Relaxed structures from a DFT study of Fe on Mo's site in free-standing monolayer 2H-MoS2

They can include metastable forms and reference structures, such as a clean host or a free molecule. Learned potentials proposed many of the starting structures, and made any amorphous part.

A slab (FeMo35S72, charge +2), relaxed in r2SCAN+rVV10:
108
Lattice="19.0338 0 0 -9.5169 16.4837 0 0 0 19" pbc="T T F"
S 3.171 1.83 7.936
S 6.346 1.835 7.94
S 9.517 1.834 7.941
S 12.689 1.834 7.941
S 15.863 1.83 7.937
S -1.582 4.57 7.942
S 1.581 4.57 7.941
S 4.762 4.577 7.94
S 7.932 4.579 7.94
S 11.102 4.579 7.941
S 14.272 4.577 7.941
S -3.175 7.32 7.944
S 0 7.322 7.943
S 3.175 7.32 7.943
S 6.347 7.324 7.94
S 9.517 7.324 7.941
S 12.686 7.324 7.941
S -4.765 10.073 7.943
S -1.589 10.071 7.944
S 1.589 10.072 7.944
S 4.765 10.074 7.944
S 7.933 10.071 7.941
S 11.1 10.071 7.941
S -6.349 12.827 7.941
S -3.175 12.822 7.943
S 0 12.823 7.944
S 3.176 12.822 7.943
S 6.35 12.829 7.942
S 9.517 12.823 7.936
S -4.767 15.567 7.941
S -1.589 15.572 7.944
S 1.59 15.572 7.944
S 4.768 15.568 7.942
S 0.001 1.744 8.012
S -8.004 15.61 8.012
S 8.007 15.612 8.014
Fe 0.002 0 9.501
Mo 3.17 0.002 9.5
Mo 6.337 0.007 9.499
Mo 9.517 0.005 9.499
Mo 12.698 0.007 9.5
Mo 15.866 0.003 9.501
Mo 1.587 2.742 9.5
Mo 4.757 2.746 9.499
Mo 7.931 2.748 9.499
Mo 11.103 2.748 9.499
Mo 14.277 2.746 9.5
Mo 17.448 2.741 9.5
Mo 0 5.486 9.5
Mo 3.175 5.483 9.499
Mo 6.346 5.493 9.498
Mo 9.517 5.494 9.499
Mo 12.688 5.493 9.499
Mo 15.859 5.483 9.499
Mo -1.588 8.236 9.499
Mo 1.587 8.236 9.499
Mo 4.763 8.239 9.499
Mo 7.932 8.241 9.499
Mo 11.101 8.24 9.499
Mo 14.27 8.239 9.499
Mo -3.178 10.989 9.499
Mo 0 10.989 9.499
Mo 3.178 10.99 9.5
Mo 6.355 10.992 9.5
Mo 9.516 10.991 9.5
Mo 12.678 10.991 9.499
Mo -4.765 13.74 9.499
Mo -1.589 13.74 9.499
Mo 1.59 13.74 9.5
Mo 4.766 13.741 9.5
Mo 7.936 13.739 9.501
Mo 11.099 13.737 9.5
S 0.001 1.745 10.988
S -8.003 15.61 10.988
S 8.007 15.612 10.988
S 3.172 1.831 11.063
S 6.345 1.835 11.057
S 9.517 1.834 11.057
S 12.689 1.835 11.058
S 15.863 1.83 11.064
S -1.582 4.57 11.058
S 1.582 4.57 11.057
S 4.762 4.577 11.057
S 7.932 4.579 11.057
S 11.101 4.579 11.057
S 14.272 4.577 11.058
S -3.175 7.32 11.055
S 0 7.322 11.056
S 3.175 7.32 11.054
S 6.347 7.324 11.057
S 9.516 7.324 11.057
S 12.686 7.324 11.057
S -4.765 10.073 11.055
S -1.589 10.071 11.055
S 1.588 10.071 11.055
S 4.764 10.073 11.055
S 7.934 10.07 11.058
S 11.1 10.07 11.058
S -6.349 12.827 11.058
S -3.175 12.822 11.056
S 0 12.823 11.055
S 3.176 12.822 11.056
S 6.35 12.828 11.058
S 9.517 12.822 11.064
S -4.766 15.567 11.058
S -1.589 15.572 11.055
S 1.59 15.573 11.055
S 4.768 15.568 11.059

A slab (FeMo35S72, charge +2, net moment 2 μB), relaxed in r2SCAN+rVV10:
108
Lattice="19.0338 0 0 -9.5169 16.4837 0 0 0 19" pbc="T T F"
S 3.157 1.83 7.94
S 6.335 1.831 7.945
S 9.518 1.831 7.948
S 12.7 1.831 7.949
S 15.876 1.83 7.945
S -1.583 4.594 7.942
S 1.582 4.595 7.94
S 4.755 4.576 7.943
S 7.929 4.572 7.947
S 11.106 4.572 7.949
S 14.279 4.575 7.947
S -3.174 7.328 7.948
S 0 7.336 7.946
S 3.173 7.329 7.946
S 6.343 7.319 7.946
S 9.517 7.315 7.947
S 12.692 7.318 7.948
S -4.763 10.074 7.948
S -1.589 10.08 7.949
S 1.589 10.08 7.949
S 4.762 10.075 7.948
S 7.927 10.058 7.946
S 11.106 10.058 7.946
S -6.356 12.824 7.937
S 6.355 12.825 7.939
S 9.516 12.787 7.934
S -4.79 15.569 7.943
S 4.79 15.57 7.948
S -0.001 1.82 7.994
S -3.182 12.828 7.95
S 0.001 12.83 7.95
S 3.182 12.828 7.952
S -8.051 15.614 8.027
S -1.595 15.575 7.951
S 1.597 15.575 7.953
S 8.049 15.614 8.029
Mo 3.145 0.001 9.499
Mo 6.323 0.004 9.5
Mo 9.517 0.005 9.503
Mo 12.711 0.004 9.505
Mo 15.889 0 9.503
Fe 0 0.122 9.5
Mo 4.748 2.747 9.499
Mo 7.926 2.743 9.501
Mo 11.108 2.743 9.504
Mo 14.286 2.747 9.505
Mo -1.581 2.772 9.503
Mo 1.581 2.772 9.5
Mo -3.173 5.495 9.503
Mo 0 5.507 9.502
Mo 3.173 5.495 9.5
Mo 6.342 5.488 9.5
Mo 9.517 5.487 9.502
Mo 12.692 5.488 9.503
Mo -1.588 8.246 9.502
Mo 1.588 8.246 9.501
Mo 4.761 8.241 9.5
Mo 7.929 8.23 9.5
Mo 11.105 8.23 9.501
Mo 14.273 8.241 9.502
Mo -3.179 10.993 9.501
Mo 0 10.997 9.502
Mo 3.179 10.993 9.502
Mo 6.35 10.989 9.501
Mo 9.517 10.967 9.5
Mo 12.684 10.99 9.5
Mo -4.779 13.742 9.5
Mo -1.593 13.743 9.502
Mo 1.593 13.743 9.504
Mo 4.778 13.742 9.503
Mo 7.955 13.692 9.501
Mo 11.078 13.692 9.499
S 0.001 1.819 11.008
S -8.05 15.614 10.971
S 8.052 15.613 10.973
S 3.157 1.83 11.058
S 6.334 1.831 11.055
S 9.516 1.832 11.057
S 12.699 1.831 11.059
S 15.878 1.83 11.063
S -1.582 4.594 11.063
S 1.584 4.594 11.061
S 4.755 4.576 11.057
S 7.928 4.573 11.055
S 11.104 4.573 11.057
S 14.279 4.576 11.061
S -3.174 7.329 11.057
S 0 7.336 11.058
S 3.174 7.328 11.055
S 6.343 7.318 11.055
S 9.517 7.316 11.055
S 12.691 7.319 11.057
S -4.764 10.075 11.055
S -1.589 10.08 11.055
S 1.589 10.079 11.055
S 4.763 10.074 11.055
S 7.928 10.058 11.055
S 11.106 10.059 11.055
S -6.357 12.825 11.062
S -3.183 12.828 11.052
S -0.001 12.829 11.055
S 3.183 12.827 11.054
S 6.357 12.824 11.064
S 9.517 12.787 11.066
S -4.791 15.57 11.056
S -1.598 15.575 11.053
S 1.596 15.575 11.055
S 4.791 15.569 11.06

A slab (FeMo35S72, net moment 2 μB), relaxed in r2SCAN+rVV10:
108
Lattice="19.0338 0 0 -9.5169 16.4837 0 0 0 19" pbc="T T F"
S 3.19 1.846 7.938
S 6.352 1.831 7.945
S 9.523 1.829 7.944
S 12.7 1.827 7.943
S 15.882 1.82 7.946
S -1.573 4.582 7.939
S 1.591 4.589 7.935
S 4.765 4.586 7.945
S 7.937 4.577 7.945
S 11.111 4.575 7.944
S 14.285 4.572 7.944
S -3.171 7.326 7.945
S 0.001 7.331 7.945
S 3.173 7.329 7.943
S 6.347 7.325 7.944
S 9.521 7.322 7.944
S 12.694 7.322 7.944
S -4.764 10.079 7.945
S -1.591 10.077 7.944
S 1.583 10.075 7.944
S 4.756 10.07 7.943
S 7.928 10.064 7.944
S 11.107 10.067 7.945
S -6.362 12.839 7.939
S -3.184 12.827 7.948
S -0.006 12.823 7.944
S 3.168 12.817 7.944
S 6.338 12.812 7.934
S 9.513 12.798 7.936
S -4.782 15.574 7.939
S -1.594 15.57 7.945
S 1.587 15.567 7.944
S 4.762 15.555 7.938
S 0.015 1.782 8.008
S -8.072 15.65 8.047
S 7.981 15.58 8.008
Mo 3.18 0.036 9.502
Mo 6.335 -0.001 9.501
Mo 9.516 -0.001 9.499
Fe 18.929 0.061 9.501
Mo 7.938 2.746 9.5
Mo 11.112 2.742 9.499
Mo 14.288 2.74 9.498
Mo -1.568 2.763 9.499
Mo 1.635 2.774 9.501
Mo 4.771 2.755 9.502
Mo -3.165 5.49 9.499
Mo 0.006 5.498 9.5
Mo 3.174 5.501 9.501
Mo 6.35 5.496 9.501
Mo 9.523 5.491 9.5
Mo 12.698 5.49 9.499
Mo -4.758 8.243 9.5
Mo -1.587 8.245 9.5
Mo 1.587 8.244 9.5
Mo 4.759 8.242 9.5
Mo 7.932 8.236 9.5
Mo 11.108 8.236 9.5
Mo -6.349 10.999 9.5
Mo -3.178 10.993 9.5
Mo -0.004 10.991 9.5
Mo 3.17 10.987 9.499
Mo 6.34 10.985 9.5
Mo 9.516 10.974 9.5
Mo -4.777 13.747 9.5
Mo -1.592 13.74 9.5
Mo 1.583 13.735 9.499
Mo 4.758 13.73 9.499
Mo 7.932 13.681 9.5
Mo 11.074 13.712 9.501
Mo 3.179 16.48 9.498
Mo 6.339 16.459 9.498
S 0.014 1.782 10.993
S -8.072 15.65 10.955
S 7.981 15.581 10.991
S 3.19 1.847 11.065
S 6.353 1.831 11.056
S 9.524 1.829 11.056
S 12.7 1.827 11.054
S 15.882 1.819 11.051
S -1.574 4.581 11.06
S 1.59 4.589 11.066
S 4.765 4.586 11.057
S 7.937 4.577 11.056
S 11.111 4.574 11.055
S 14.285 4.571 11.054
S -3.171 7.325 11.054
S 0.001 7.331 11.055
S 3.173 7.33 11.057
S 6.347 7.325 11.057
S 9.521 7.322 11.056
S 12.694 7.321 11.056
S -4.764 10.078 11.055
S -1.591 10.077 11.055
S 1.583 10.075 11.055
S 4.756 10.071 11.057
S 7.927 10.064 11.056
S 11.107 10.067 11.056
S -6.362 12.838 11.062
S -3.184 12.827 11.052
S -0.005 12.823 11.055
S 3.168 12.818 11.054
S 6.337 12.812 11.065
S 9.512 12.798 11.065
S -4.781 15.573 11.063
S -1.593 15.57 11.055
S 1.588 15.567 11.054
S 4.762 15.556 11.059

A slab (FeMo35S72, net moment 2 μB), relaxed in r2SCAN+rVV10:
108
Lattice="19.0338 0 0 -9.5169 16.4837 0 0 0 19" pbc="T T F"
S 6.343 1.833 7.946
S 9.52 1.83 7.943
S 12.7 1.828 7.94
S 15.889 1.814 7.945
S -1.578 4.597 7.94
S 1.592 4.607 7.94
S 4.762 4.581 7.947
S 7.933 4.577 7.945
S 11.109 4.575 7.942
S 14.284 4.572 7.94
S -3.173 7.331 7.943
S 0 7.34 7.944
S 3.175 7.334 7.947
S 6.346 7.324 7.947
S 9.519 7.321 7.944
S 12.692 7.322 7.942
S -4.763 10.077 7.943
S -1.591 10.079 7.945
S 1.583 10.077 7.945
S 4.755 10.071 7.944
S 7.928 10.064 7.944
S 11.105 10.067 7.944
S -6.358 12.829 7.941
S -3.181 12.824 7.946
S -0.006 12.823 7.944
S 3.168 12.817 7.943
S 6.341 12.808 7.939
S 9.511 12.802 7.935
S -4.77 15.567 7.942
S -1.593 15.57 7.946
S 1.586 15.566 7.943
S 4.76 15.556 7.941
S 0.019 1.85 7.969
S 3.168 1.835 7.95
S -8 15.612 8
S 7.955 15.564 7.966
Mo 6.335 0.003 9.501
Mo 9.516 0 9.498
Fe 0.126 0.164 9.502
Mo 7.934 2.745 9.5
Mo 11.111 2.743 9.497
Mo 14.291 2.738 9.495
Mo -1.568 2.773 9.497
Mo 1.588 2.791 9.503
Mo 4.76 2.751 9.503
Mo -3.17 5.497 9.497
Mo 0.005 5.513 9.501
Mo 3.178 5.504 9.504
Mo 6.347 5.494 9.503
Mo 9.522 5.49 9.499
Mo 12.697 5.489 9.497
Mo -4.76 8.244 9.499
Mo -1.588 8.248 9.5
Mo 1.586 8.249 9.503
Mo 4.76 8.244 9.503
Mo 7.933 8.236 9.501
Mo 11.107 8.236 9.499
Mo -6.348 10.993 9.5
Mo -3.179 10.992 9.5
Mo -0.004 10.993 9.501
Mo 3.17 10.989 9.501
Mo 6.339 10.982 9.501
Mo 9.515 10.977 9.5
Mo -4.769 13.74 9.501
Mo -1.592 13.739 9.5
Mo 1.583 13.735 9.499
Mo 4.757 13.728 9.497
Mo 7.939 13.702 9.495
Mo 11.074 13.71 9.5
Mo 6.358 16.449 9.494
Mo -6.347 16.473 9.502
Mo 3.176 16.481 9.496
S 15.887 1.813 11.045
S 0.016 1.852 11.032
S -8 15.611 11.002
S 7.96 15.569 11.019
S 3.168 1.834 11.055
S 6.345 1.833 11.057
S 9.523 1.83 11.054
S 12.702 1.828 11.051
S -1.581 4.595 11.057
S 1.59 4.607 11.065
S 4.762 4.581 11.06
S 7.936 4.576 11.056
S 11.111 4.574 11.053
S 14.283 4.57 11.052
S -3.175 7.329 11.054
S -0.002 7.34 11.059
S 3.174 7.335 11.06
S 6.347 7.325 11.059
S 9.521 7.321 11.056
S 12.693 7.32 11.054
S -4.764 10.076 11.056
S -1.592 10.079 11.057
S 1.583 10.079 11.058
S 4.756 10.074 11.06
S 7.928 10.065 11.057
S 11.105 10.066 11.055
S -6.359 12.828 11.06
S -3.18 12.824 11.055
S -0.004 12.824 11.056
S 3.169 12.82 11.055
S 6.343 12.812 11.057
S 9.509 12.804 11.062
S -4.769 15.566 11.061
S -1.591 15.571 11.054
S 1.588 15.568 11.052
S 4.761 15.558 11.05

A slab (FeMo35S72), relaxed in r2SCAN+rVV10:
108
Lattice="19.0338 0 0 -9.5169 16.4837 0 0 0 19" pbc="T T F"
S 6.374 1.836 7.946
S 9.53 1.831 7.947
S 12.695 1.825 7.947
S 15.875 1.811 7.945
S 3.232 1.865 7.928
S -1.562 4.532 7.946
S 1.599 4.567 7.929
S 4.778 4.601 7.945
S 7.946 4.587 7.946
S 11.114 4.58 7.948
S 14.286 4.566 7.949
S -3.17 7.31 7.949
S -0.001 7.308 7.95
S 3.172 7.326 7.943
S 6.352 7.337 7.946
S 9.525 7.335 7.948
S 12.693 7.328 7.947
S -1.597 10.067 7.948
S 1.575 10.065 7.948
S 4.749 10.069 7.947
S 7.929 10.081 7.947
S 11.098 10.089 7.95
S -0.013 12.815 7.949
S 3.152 12.809 7.947
S 6.315 12.806 7.945
S 9.506 12.842 7.946
S -6.372 12.865 7.948
S 4.731 15.55 7.945
S -4.761 15.583 7.931
S -1.586 15.567 7.945
S 1.577 15.561 7.948
S -4.771 10.084 7.95
S -3.188 12.828 7.952
S 7.9 15.55 7.977
S 0.048 1.657 8.057
S -8.057 15.696 8.059
Mo 3.23 0.08 9.5
Mo 11.115 2.747 9.504
Mo 14.284 2.731 9.503
Mo 17.469 2.704 9.5
Mo 1.684 2.756 9.498
Mo 4.797 2.769 9.5
Mo 7.952 2.754 9.502
Mo -3.156 5.468 9.501
Mo 0.013 5.465 9.499
Mo 3.174 5.5 9.5
Mo 6.361 5.509 9.501
Mo 9.529 5.501 9.503
Mo 12.7 5.494 9.503
Mo -4.759 8.241 9.502
Mo -1.589 8.231 9.501
Mo 1.584 8.233 9.501
Mo 4.757 8.241 9.502
Mo 7.937 8.252 9.503
Mo 11.108 8.251 9.503
Mo -6.359 11.016 9.503
Mo -3.182 10.992 9.503
Mo -0.011 10.982 9.503
Mo 3.16 10.981 9.504
Mo 6.335 10.982 9.505
Mo 9.508 11.005 9.504
Mo -1.594 13.739 9.504
Mo 1.574 13.729 9.505
Mo 4.733 13.721 9.506
Mo 7.89 13.729 9.504
Mo -4.777 13.762 9.502
Mo 11.076 13.776 9.502
Fe 9.299 16.358 9.5
Mo -3.167 16.481 9.502
Mo -0.001 16.482 9.504
Mo 3.161 16.478 9.505
Mo 6.317 16.452 9.504
S 0.049 1.657 10.941
S -8.056 15.697 10.942
S 7.903 15.552 11.029
S 6.373 1.836 11.056
S 9.529 1.833 11.059
S 12.695 1.827 11.061
S 15.877 1.813 11.06
S 3.231 1.866 11.07
S -1.56 4.532 11.054
S 1.599 4.566 11.069
S 4.777 4.601 11.055
S 7.945 4.587 11.057
S 11.114 4.581 11.058
S 14.287 4.567 11.056
S -3.169 7.309 11.054
S -0.001 7.306 11.052
S 3.171 7.324 11.059
S 6.351 7.335 11.058
S 9.525 7.334 11.058
S 12.694 7.328 11.058
S -4.771 10.083 11.055
S -1.597 10.066 11.057
S 1.574 10.063 11.059
S 4.749 10.067 11.061
S 7.929 10.08 11.061
S 11.099 10.089 11.057
S -3.189 12.828 11.054
S -0.014 12.814 11.06
S 3.152 12.808 11.064
S 6.317 12.806 11.065
S 9.508 12.843 11.061
S -6.372 12.865 11.057
S -4.763 15.585 11.072
S -1.588 15.568 11.061
S 1.576 15.562 11.062
S 4.732 15.551 11.065

A slab (FeMo35S72, net moment 2 μB), relaxed in r2SCAN+rVV10:
108
Lattice="19.0338 0 0 -9.5169 16.4837 0 0 0 19" pbc="T T F"
S 3.158 1.824 7.95
S 6.342 1.832 7.943
S 9.517 1.832 7.944
S 12.692 1.832 7.945
S 0.001 1.856 7.948
S -1.588 4.594 7.945
S 1.588 4.595 7.944
S 4.758 4.576 7.943
S 7.931 4.578 7.943
S 11.104 4.578 7.944
S 14.276 4.575 7.944
S -3.173 7.329 7.943
S 0 7.333 7.942
S 3.173 7.329 7.943
S 6.346 7.325 7.944
S 9.517 7.326 7.943
S 12.688 7.325 7.944
S -4.756 10.07 7.942
S -1.585 10.073 7.943
S 1.586 10.074 7.943
S 4.756 10.071 7.943
S 7.932 10.075 7.943
S 11.101 10.075 7.943
S -6.33 12.809 7.942
S -3.165 12.816 7.942
S 0.001 12.819 7.943
S 3.166 12.817 7.943
S 6.331 12.811 7.944
S 9.517 12.837 7.948
S -7.904 15.551 7.942
S -4.742 15.56 7.942
S -1.582 15.566 7.943
S 1.583 15.567 7.944
S 4.744 15.561 7.945
S 7.905 15.553 7.943
S 15.876 1.822 7.952
Fe 0.001 -0.001 9.505
Mo 6.352 -0.001 9.499
Mo 9.517 0 9.5
Mo 12.682 0 9.501
Mo 4.754 2.744 9.499
Mo 7.93 2.747 9.499
Mo 11.104 2.747 9.5
Mo 14.28 2.744 9.501
Mo -1.573 2.769 9.502
Mo 1.574 2.77 9.501
Mo -3.176 5.5 9.501
Mo 0 5.507 9.501
Mo 3.176 5.5 9.5
Mo 6.344 5.493 9.499
Mo 9.517 5.494 9.499
Mo 12.69 5.493 9.5
Mo -4.759 8.241 9.499
Mo -1.586 8.244 9.5
Mo 1.586 8.245 9.5
Mo 4.759 8.241 9.499
Mo 7.932 8.242 9.499
Mo 11.102 8.242 9.499
Mo -6.341 10.982 9.499
Mo -3.169 10.987 9.499
Mo 0 10.989 9.5
Mo 3.17 10.987 9.5
Mo 6.341 10.983 9.5
Mo 9.517 10.995 9.499
Mo -7.904 13.735 9.497
Mo -4.747 13.729 9.499
Mo -1.583 13.734 9.499
Mo 1.584 13.734 9.5
Mo 4.748 13.73 9.501
Mo 7.906 13.736 9.499
Mo -6.33 16.461 9.499
Mo 6.332 16.461 9.502
S 3.16 1.823 11.05
S 9.518 12.837 11.049
S 6.343 1.832 11.055
S 9.517 1.832 11.055
S 12.691 1.832 11.057
S 15.875 1.823 11.052
S 0 1.86 11.058
S -1.588 4.596 11.058
S 1.589 4.595 11.057
S 4.758 4.576 11.055
S 7.931 4.578 11.055
S 11.103 4.578 11.055
S 14.276 4.576 11.057
S -3.174 7.329 11.057
S 0 7.334 11.058
S 3.174 7.329 11.056
S 6.346 7.325 11.055
S 9.517 7.326 11.055
S 12.688 7.325 11.055
S -4.756 10.07 11.056
S -1.585 10.073 11.056
S 1.585 10.073 11.057
S 4.756 10.07 11.057
S 7.933 10.075 11.056
S 11.101 10.075 11.055
S -6.331 12.811 11.055
S -3.165 12.816 11.057
S 0 12.819 11.057
S 3.166 12.816 11.058
S 6.332 12.811 11.057
S -7.906 15.555 11.052
S -4.742 15.56 11.056
S -1.582 15.566 11.056
S 1.582 15.567 11.057
S 4.743 15.561 11.058
S 7.91 15.555 11.055

A slab (FeMo35S72, net moment 4 μB), relaxed in r2SCAN+rVV10:
108
Lattice="19.0338 0 0 -9.5169 16.4837 0 0 0 19" pbc="T T F"
S 3.163 1.828 7.947
S 6.343 1.831 7.94
S 9.516 1.83 7.94
S 12.687 1.83 7.942
S -1.588 4.609 7.929
S 1.583 4.594 7.936
S 4.757 4.577 7.942
S 7.929 4.578 7.941
S 11.102 4.577 7.942
S 14.273 4.582 7.943
S -3.175 7.333 7.941
S 0.001 7.335 7.943
S 3.173 7.329 7.942
S 6.343 7.325 7.941
S 9.515 7.323 7.941
S 12.688 7.325 7.941
S -4.756 10.07 7.938
S -1.585 10.074 7.94
S 1.587 10.075 7.941
S 4.758 10.073 7.942
S 7.928 10.069 7.943
S 11.105 10.067 7.941
S -6.337 12.81 7.935
S -3.167 12.816 7.939
S 0.002 12.819 7.94
S 3.171 12.817 7.943
S 6.347 12.82 7.945
S 9.512 12.808 7.936
S -4.748 15.557 7.935
S -1.584 15.566 7.94
S 1.585 15.565 7.942
S 4.749 15.558 7.94
S -0.006 1.806 8.001
S 15.862 1.827 7.953
S -7.937 15.565 7.975
S 7.951 15.583 7.974
Mo 6.347 -0.001 9.496
Mo 9.516 -0.001 9.497
Fe 0.252 0.076 9.503
Mo 4.758 2.744 9.497
Mo 7.929 2.745 9.496
Mo 11.1 2.745 9.498
Mo 14.271 2.748 9.5
Mo -1.618 2.813 9.501
Mo 1.58 2.784 9.5
Mo -3.175 5.506 9.499
Mo 0 5.504 9.5
Mo 3.171 5.498 9.498
Mo 6.343 5.493 9.497
Mo 9.516 5.493 9.497
Mo 12.688 5.495 9.498
Mo -4.76 8.243 9.497
Mo -1.588 8.246 9.498
Mo 1.588 8.246 9.499
Mo 4.759 8.242 9.498
Mo 7.93 8.238 9.497
Mo 11.103 8.238 9.497
Mo -6.339 10.982 9.496
Mo -3.171 10.986 9.496
Mo 0.001 10.989 9.497
Mo 3.172 10.987 9.499
Mo 6.34 10.986 9.499
Mo 9.518 10.981 9.498
Mo -4.752 13.729 9.496
Mo -1.584 13.734 9.496
Mo 1.585 13.733 9.498
Mo 4.756 13.733 9.5
Mo 7.943 13.718 9.498
Mo 11.102 13.688 9.498
Mo -6.321 16.459 9.498
Mo 3.168 16.482 9.499
Mo 6.318 16.467 9.499
S -0.004 1.809 11.002
S 3.166 1.828 11.05
S 15.861 1.827 11.047
S -7.932 15.563 11.025
S 7.957 15.584 11.021
S 6.344 1.83 11.053
S 9.515 1.83 11.053
S 12.685 1.831 11.055
S -1.589 4.61 11.071
S 1.584 4.595 11.063
S 4.758 4.576 11.053
S 7.93 4.577 11.052
S 11.101 4.578 11.053
S 14.272 4.583 11.054
S -3.176 7.335 11.055
S 0 7.336 11.054
S 3.173 7.329 11.055
S 6.344 7.324 11.054
S 9.516 7.323 11.053
S 12.688 7.326 11.054
S -4.756 10.071 11.054
S -1.586 10.075 11.054
S 1.586 10.075 11.055
S 4.758 10.073 11.056
S 7.929 10.068 11.053
S 11.106 10.067 11.053
S -6.335 12.809 11.058
S -3.167 12.816 11.053
S 0 12.819 11.054
S 3.17 12.817 11.055
S 6.348 12.82 11.054
S 9.514 12.808 11.06
S -4.746 15.556 11.057
S -1.585 15.566 11.052
S 1.583 15.565 11.054
S 4.749 15.558 11.06

A slab (FeMo35S72, charge +1, net moment 1 μB), relaxed in r2SCAN+rVV10:
108
Lattice="19.0338 0 0 -9.5169 16.4837 0 0 0 19" pbc="T T F"
S 3.158 1.83 7.942
S 6.337 1.831 7.946
S 9.517 1.83 7.945
S 12.697 1.831 7.946
S 15.875 1.83 7.943
S -1.584 4.596 7.942
S 1.583 4.596 7.942
S 4.756 4.576 7.944
S 7.929 4.573 7.945
S 11.104 4.573 7.946
S 14.277 4.577 7.944
S -3.174 7.33 7.946
S 0 7.338 7.945
S 3.174 7.33 7.946
S 6.343 7.319 7.944
S 9.517 7.315 7.945
S 12.69 7.319 7.945
S -4.762 10.074 7.945
S -1.589 10.08 7.946
S 1.588 10.081 7.947
S 4.762 10.074 7.945
S 7.927 10.057 7.943
S 11.106 10.056 7.944
S -6.355 12.822 7.936
S -3.181 12.826 7.947
S 0 12.828 7.947
S 3.181 12.826 7.948
S 6.355 12.822 7.936
S 9.517 12.784 7.933
S -4.788 15.568 7.944
S -1.595 15.573 7.948
S 1.595 15.573 7.948
S 4.788 15.568 7.945
S 0 1.818 7.995
S -8.05 15.612 8.029
S 8.05 15.612 8.029
Mo 3.147 -0.001 9.501
Mo 6.325 0.003 9.502
Mo 9.517 0.003 9.502
Mo 12.709 0.003 9.502
Mo 15.887 0 9.501
Fe 0 0.121 9.5
Mo 4.749 2.746 9.502
Mo 7.927 2.743 9.502
Mo 11.106 2.743 9.502
Mo 14.285 2.746 9.502
Mo -1.581 2.772 9.502
Mo 1.58 2.772 9.502
Mo -3.175 5.496 9.502
Mo 0 5.508 9.502
Mo 3.174 5.496 9.502
Mo 6.342 5.488 9.502
Mo 9.517 5.486 9.502
Mo 12.691 5.489 9.502
Mo -1.588 8.248 9.502
Mo 1.587 8.248 9.502
Mo 4.761 8.242 9.502
Mo 7.929 8.229 9.501
Mo 11.104 8.229 9.502
Mo 14.272 8.242 9.502
Mo -3.179 10.993 9.502
Mo 0 10.996 9.502
Mo 3.178 10.993 9.502
Mo 6.349 10.988 9.501
Mo 9.517 10.965 9.5
Mo 12.684 10.988 9.501
Mo -4.777 13.739 9.501
Mo -1.592 13.742 9.502
Mo 1.591 13.742 9.502
Mo 4.777 13.739 9.501
Mo 7.954 13.691 9.5
Mo 11.079 13.691 9.5
S 0 1.817 11.008
S -8.05 15.611 10.971
S 8.051 15.611 10.971
S 3.158 1.829 11.06
S 6.336 1.831 11.058
S 9.517 1.83 11.059
S 12.697 1.831 11.059
S 15.876 1.829 11.061
S -1.584 4.595 11.063
S 1.584 4.595 11.062
S 4.756 4.576 11.06
S 7.929 4.573 11.059
S 11.104 4.573 11.059
S 14.277 4.576 11.06
S -3.175 7.33 11.058
S 0 7.338 11.06
S 3.174 7.33 11.058
S 6.343 7.319 11.059
S 9.517 7.316 11.059
S 12.69 7.319 11.059
S -4.763 10.075 11.058
S -1.589 10.081 11.058
S 1.589 10.081 11.057
S 4.763 10.074 11.058
S 7.927 10.057 11.058
S 11.106 10.057 11.058
S -6.356 12.822 11.065
S -3.182 12.826 11.055
S 0 12.828 11.057
S 3.181 12.826 11.055
S 6.355 12.822 11.065
S 9.517 12.785 11.067
S -4.789 15.567 11.058
S -1.596 15.573 11.056
S 1.596 15.573 11.056
S 4.789 15.567 11.058
